Relaxed surfaces of HfZr4N6 (Cmcm)

Miller indices refer to the conventional cell with roughly a = 3.2 Å, b = 10.7 Å, c = 16.2 Å. A slab's termination, or an adsorbate's site, needn't be the most stable one. Unless it was free, the lattice is the bulk crystal's, which may come from another functional.

A (001) slab (4 Hf, 24 N and 16 Zr atoms), relaxed in r2SCAN:
44
Lattice="3.134 0 0 0 10.6286 0 0 0 31.1089" pbc="T T F"
N 0 2.31 7.54
Hf 1.567 3.469 8.117
N 0 4.988 8.742
N 1.567 10.259 8.932
Zr 0 0.929 9.072
Zr 1.567 6.275 9.615
N 1.567 2.481 10.051
N 0 7.716 10.236
Zr 1.567 9.228 10.671
Zr 0 3.937 10.86
N 0 10.624 11.509
N 1.567 5.33 11.628
Zr 1.567 1.448 12.182
Zr 0 6.768 12.345
N 0 2.856 12.926
N 1.567 8.245 12.916
Zr 1.567 4.251 13.719
Zr 0 9.531 13.785
N 1.567 0.476 14.147
N 0 5.789 14.304
Hf 0 1.58 15.476
N 1.567 3.111 15.542
Hf 1.567 6.894 15.633
N 0 8.425 15.567
N 1.567 0.475 16.805
N 0 5.79 16.962
Zr 1.567 4.217 17.324
Zr 0 9.566 17.39
N 0 2.931 18.193
N 1.567 8.17 18.183
Zr 1.567 1.454 18.764
Zr 0 6.763 18.927
N 0 0.016 19.481
N 1.567 5.309 19.6
Zr 1.567 9.251 20.249
Zr 0 3.913 20.438
N 1.567 2.401 20.873
N 0 7.796 21.058
Zr 0 0.96 21.494
Zr 1.567 6.243 22.037
N 0 4.944 22.177
N 1.567 10.303 22.367
Hf 0 8.783 22.992
N 1.567 7.624 23.569
